Relaxed structures: Fd-3m Bi2Ru2O7(100) on P4/nmm CaHCl(001)

1 cell of Bi2Ru2O7(100) on 4 of CaHCl(001), with [01-1] along [100]; the film is strained by +4.9% and +4.9% in the plane and −3.0% along its normal. The learned potential PET-MAD placed the film on the substrate, for up to three pairs of terminations. DFT then relaxed up to 6 Å on each side of the interface, with the rest of the substrate held and the rest of the film rigid, and the same atoms of each slab alone.

The interface (10 Bi, 24 Ca, 24 Cl, 24 H, 35 O and 10 Ru atoms), relaxed in r2SCAN+rVV10:
127
Lattice="7.6155 0 0 0 7.6155 0 0 0 46.08" pbc="T T F"
Cl 1.905 0.006 6.746
Cl 5.713 0.006 6.746
Cl 1.905 3.813 6.746
Cl 5.713 3.813 6.746
Ca 0.002 1.907 7.894
Ca 3.81 1.907 7.894
Ca 0.002 5.715 7.894
Ca 3.81 5.715 7.894
H 3.806 0.002 9.203
H 7.614 0.002 9.203
H 1.902 1.907 9.203
H 5.71 1.907 9.203
H 3.806 3.809 9.203
H 7.614 3.809 9.203
H 1.902 5.715 9.203
H 5.71 5.715 9.203
Ca 1.901 0.003 10.515
Ca 5.709 0.003 10.515
Ca 1.901 3.811 10.515
Ca 5.709 3.811 10.515
Cl 0 1.904 11.574
Cl 3.808 1.904 11.574
Cl 0 5.712 11.574
Cl 3.808 5.712 11.574
Cl 1.904 0 13.618
Cl 5.712 0 13.618
Cl 1.904 3.808 13.618
Cl 5.712 3.808 13.618
Ca 0 1.904 14.677
Ca 3.808 1.904 14.677
Ca 0 5.712 14.677
Ca 3.808 5.712 14.677
H 0 0 16
H 3.808 0 16
H 1.904 1.904 16
H 5.712 1.904 16
H 0 3.808 16
H 3.808 3.808 16
H 1.904 5.712 16
H 5.712 5.712 16
Ca 1.904 0 17.322
Ca 5.712 0 17.322
Ca 1.904 3.808 17.322
Ca 5.712 3.808 17.322
Cl 0 1.904 18.382
Cl 3.808 1.904 18.382
Cl 0 5.712 18.382
Cl 3.808 5.712 18.382
Cl 1.904 0 20.425
Cl 5.712 0 20.425
Cl 1.904 3.808 20.425
Cl 5.712 3.808 20.425
Ca 3.824 1.932 21.486
Ca 7.592 1.934 21.489
Ca 3.831 5.697 21.474
Ca 7.596 5.701 21.485
H 7.601 0.004 22.744
H 1.903 1.935 22.742
H 5.695 1.926 22.811
H 3.816 3.835 22.843
H 7.609 3.842 22.831
H 1.922 5.703 22.795
H 5.708 5.705 22.841
H 3.821 7.609 22.761
Ca 1.902 0.027 23.942
Ca 5.708 0.021 24.055
Ca 1.903 3.81 24.072
Ca 5.712 3.804 24.386
Cl 0.012 1.893 25.076
Cl 3.734 1.875 25.18
Cl 0.046 5.837 25.245
Cl 3.816 5.788 25.292
O 5.84 3.775 26.849
Bi 1.649 0.581 27.388
Ru 5.454 5.583 27.38
O 7.085 0.687 28.144
O 1.386 2.617 28.052
O 3.92 5.702 28.313
O 3.59 0.903 28.427
O 6.947 5.513 28.455
Bi 6.923 2.85 28.618
O 1.572 6.913 29.051
Bi 3.145 2.875 29.63
Ru 3.497 6.933 29.703
Ru 7.295 6.959 29.709
O 5.387 6.908 30.34
O 5.185 3.185 30.682
O 0.197 0.646 30.911
O 3.123 0.927 30.874
O 3.017 5.546 30.924
O 7.585 5.483 30.957
O 1.657 3.092 31.337
Bi 5.592 5.041 31.913
Ru 1.548 1.216 32.097
Ru 1.548 4.985 32.075
Bi 5.217 1.374 32.197
O 1.621 6.892 32.854
O 0.008 1.522 33.344
O 3.159 1.588 33.283
O 0.042 4.488 33.256
O 5.381 7.034 33.346
O 2.939 4.65 33.419
O 5.371 3.011 33.801
Bi 3.283 6.693 34.441
Ru 7.318 3.108 34.518
Ru 3.498 3.089 34.636
Bi 7.246 7.084 34.631
O 1.551 3.066 35.392
O 4.01 4.676 35.724
O 7.016 1.517 35.762
O 4.026 1.74 35.837
O 7.007 4.676 35.754
O 1.524 6.949 35.864
O 5.614 6.958 36.376
Ru 5.42 1.23 36.995
Ru 5.451 5.05 36.977
Bi 1.278 1.369 37.129
Bi 1.237 4.935 37.115
O 5.495 3.153 37.618
O 6.986 1.168 38.255
O 7.01 5.137 38.273
O 1.175 3.138 38.507
O 4.382 5.492 38.492
O 4.336 0.812 38.55
O 1.732 6.825 38.773
Ru 3.465 6.94 38.971
Bi 6.814 3.154 39.271

The strained slab of Fd-3m Bi2Ru2O7(100) alone (10 Bi, 35 O and 10 Ru atoms), relaxed in r2SCAN+rVV10:
55
Lattice="7.6155 0 0 0 7.6155 0 0 0 25.6" pbc="T T F"
Bi 1.583 0.785 6.837
Ru 5.357 5.073 7.137
O 5.348 3.315 7.367
O 1.64 2.755 7.629
O 3.869 5.833 7.749
O 6.822 5.882 7.735
O 7.198 1.007 7.798
O 3.606 0.93 7.859
O 1.551 7.085 8.515
Bi 3.425 2.833 8.93
Bi 7.408 2.84 8.999
Ru 7.267 7.083 9.127
Ru 3.458 7.021 9.18
O 5.355 7.03 9.769
O 0.038 0.972 10.335
O 5.485 3.216 10.3
O 3.129 1 10.36
O 2.954 5.63 10.368
O 7.57 5.612 10.407
O 1.556 3.186 10.776
Bi 5.632 5.144 11.444
Ru 1.541 5.079 11.536
Ru 1.556 1.332 11.595
Bi 5.226 1.449 11.721
O 1.607 6.989 12.34
O 0.027 4.585 12.742
O 7.609 1.619 12.83
O 3.144 1.685 12.769
O 5.367 7.131 12.832
O 2.924 4.747 12.905
O 5.357 3.108 13.287
Bi 3.269 6.79 13.927
Ru 7.303 3.205 14.004
Ru 3.484 3.186 14.122
Bi 7.231 7.181 14.117
O 1.537 3.163 14.878
O 7.002 1.614 15.248
O 3.995 4.773 15.21
O 6.992 4.773 15.24
O 4.011 1.837 15.323
O 1.51 7.046 15.35
O 5.599 7.055 15.862
Ru 5.405 1.327 16.481
Ru 5.437 5.147 16.462
Bi 1.263 1.466 16.614
Bi 1.222 5.032 16.601
O 5.48 3.25 17.105
O 6.971 1.265 17.741
O 6.995 5.234 17.759
O 4.322 0.909 18.036
O 1.16 3.235 17.993
O 4.367 5.589 17.978
O 1.717 6.922 18.258
Ru 3.45 7.037 18.457
Bi 6.8 3.251 18.757
